Relaxed structures from a DFT study of Ru at the Σ5 (210)[001] symmetric tilt grain boundary in fcc Rh

They can include metastable forms and reference structures, such as a clean host or a free molecule. Learned potentials proposed many of the starting structures, and made any amorphous part.

A bicrystal and its third vector (Rh149Ru), relaxed in r2SCAN:
150
Lattice="9.5015 -4.2492 0.0059 0 8.4984 -0.0113 0.0006 -0.0349 26.2369" pbc="T T T"
Rh 0.951 2.608 1.146
Rh 4.753 2.608 1.146
Rh 8.553 2.608 1.146
Rh 2.851 6.857 1.146
Rh 6.651 -1.641 1.157
Rh 8.552 -3.37 1.798
Rh 2.852 0.879 1.786
Rh 6.652 0.879 1.786
Rh 0.951 5.128 1.782
Rh 4.752 5.128 1.786
Rh 4.751 -0.823 2.707
Rh 8.552 -0.823 2.701
Rh 2.851 3.426 2.695
Rh 6.652 3.426 2.695
Rh 0.951 7.675 2.696
Rh 6.652 -2.543 3.59
Rh 0.951 1.706 3.578
Rh 4.752 1.707 3.579
Rh 8.553 1.706 3.579
Rh 2.851 5.955 3.579
Rh 2.852 0.025 4.376
Rh 6.652 0.024 4.375
Rh 0.951 4.273 4.373
Rh 4.752 4.274 4.375
Rh 8.552 4.274 4.376
Rh 2.852 2.569 5.248
Rh 6.652 2.569 5.247
Rh 0.951 6.819 5.248
Rh 4.752 -1.68 5.258
Rh 8.552 -1.681 5.253
Rh 0.951 0.876 6.128
Rh 4.752 0.875 6.127
Rh 8.552 0.875 6.129
Rh 2.852 5.124 6.129
Rh 6.652 5.124 6.127
Rh 2.851 -0.81 6.919
Rh 6.651 -0.81 6.92
Rh 0.951 3.439 6.908
Rh 4.753 3.439 6.908
Rh 8.553 3.439 6.908
Rh 8.553 -2.508 7.807
Rh 2.851 1.741 7.796
Rh 6.653 1.741 7.794
Rh 0.951 5.99 7.789
Rh 4.751 5.99 7.794
Rh 0.951 0.04 8.667
Rh 4.752 0.038 8.662
Rh 8.553 0.038 8.666
Rh 2.851 4.287 8.665
Rh 6.652 4.287 8.662
Rh 6.654 -1.644 9.466
Rh 0.951 2.606 9.456
Rh 4.75 2.605 9.455
Rh 8.553 2.606 9.457
Rh 2.85 6.855 9.457
Rh 2.851 0.88 10.348
Rh 6.652 0.877 10.343
Rh 0.951 5.126 10.342
Rh 4.752 5.126 10.343
Rh 8.553 -3.369 10.359
Rh 6.652 3.42 11.246
Rh 0.951 7.671 11.248
Rh 4.752 -0.829 11.257
Rh 8.554 -0.831 11.26
Rh 2.85 3.419 11.254
Rh 6.651 -2.537 11.909
Rh 0.951 1.718 11.936
Rh 4.752 1.712 11.898
Rh 8.548 1.712 11.899
Rh 2.855 5.962 11.899
Rh 2.856 -0.042 13.118
Rh 6.651 -0.038 13.101
Rh 0.951 4.218 13.095
Rh 4.753 4.211 13.09
Rh 8.548 4.207 13.106
Rh 6.647 -2.667 14.273
Ru 0.952 1.55 14.271
Rh 4.758 1.582 14.262
Rh 8.553 1.579 14.269
Rh 2.852 5.828 14.269
Rh 4.756 -0.932 14.921
Rh 8.574 -0.945 14.884
Rh 2.831 3.304 14.878
Rh 6.649 3.318 14.91
Rh 0.952 7.574 14.884
Rh 8.567 -3.478 15.802
Rh 2.838 0.771 15.791
Rh 6.652 0.771 15.815
Rh 0.952 5.011 15.811
Rh 4.753 5.02 15.815
Rh 6.659 -1.766 16.703
Rh 0.952 2.48 16.671
Rh 4.746 2.483 16.692
Rh 8.552 2.485 16.695
Rh 2.853 6.734 16.695
Rh 0.952 -0.084 17.507
Rh 4.759 -0.085 17.507
Rh 8.553 -0.086 17.495
Rh 2.852 4.163 17.489
Rh 6.646 4.164 17.496
Rh 8.554 -2.629 18.372
Rh 2.851 1.62 18.361
Rh 6.652 1.623 18.363
Rh 0.952 5.87 18.355
Rh 4.753 5.872 18.363
Rh 0.952 3.317 19.245
Rh 4.748 3.313 19.245
Rh 8.553 3.317 19.242
Rh 2.852 -0.932 19.253
Rh 6.657 -0.936 19.256
Rh 0.952 0.754 20.024
Rh 4.753 0.751 20.024
Rh 8.553 0.753 20.022
Rh 2.852 5.002 20.022
Rh 6.652 5 20.024
Rh 4.753 -1.798 20.921
Rh 8.551 -1.798 20.914
Rh 2.854 2.451 20.908
Rh 6.652 2.451 20.909
Rh 0.952 6.7 20.91
Rh 2.852 -0.096 21.791
Rh 6.652 -0.096 21.791
Rh 0.952 4.154 21.78
Rh 4.752 4.153 21.78
Rh 8.553 4.154 21.779
Rh 6.652 -2.664 22.586
Rh 0.952 1.587 22.572
Rh 4.752 1.586 22.575
Rh 8.553 1.587 22.572
Rh 2.852 5.836 22.572
Rh 4.753 -0.938 23.473
Rh 8.552 -0.939 23.466
Rh 2.852 3.311 23.46
Rh 6.652 3.311 23.462
Rh 0.952 7.562 23.46
Rh 8.552 -3.484 24.38
Rh 2.853 0.765 24.369
Rh 6.653 0.766 24.368
Rh 0.952 5.014 24.357
Rh 4.752 5.015 24.368
Rh 6.653 -1.767 25.026
Rh 0.951 2.48 25.014
Rh 4.751 2.482 25.014
Rh 8.553 2.48 25.014
Rh 2.851 6.729 25.014
Rh 0.952 -0.056 26.201
Rh 4.751 -0.056 26.201
Rh 8.554 -0.055 26.2
Rh 2.852 4.194 26.2
Rh 6.654 4.193 26.201
